Relaxed crystal structures

Mo3Ni3C (Fd-3m), relaxed in r2SCAN:
{"group": "Fd-3m", "origin": 2, "cell": {"a": 10.99}, "sites": [["Mo", "48f", 0.4197, 0.125, 0.125], ["Ni", "16c", 0, 0, 0], ["Ni", "32e", 0.2081, 0.2081, 0.2081], ["C", "16d", 0.5, 0.5, 0.5]]}

Nb3Cr3N (Fd-3m), relaxed in r2SCAN:
{"group": "Fd-3m", "origin": 2, "cell": {"a": 11.461}, "sites": [["Nb", "48f", 0.4326, 0.125, 0.125], ["Cr", "16c", 0, 0, 0], ["Cr", "32e", 0.2039, 0.2039, 0.2039], ["N", "16d", 0.5, 0.5, 0.5]]}

Nb3Mn3C (Fd-3m), relaxed in PBEsol:
{"group": "Fd-3m", "origin": 2, "cell": {"a": 11.315}, "sites": [["Nb", "48f", 0.4296, 0.125, 0.125], ["Mn", "16c", 0, 0, 0], ["Mn", "32e", 0.2016, 0.2016, 0.2016], ["C", "16d", 0.5, 0.5, 0.5]]}
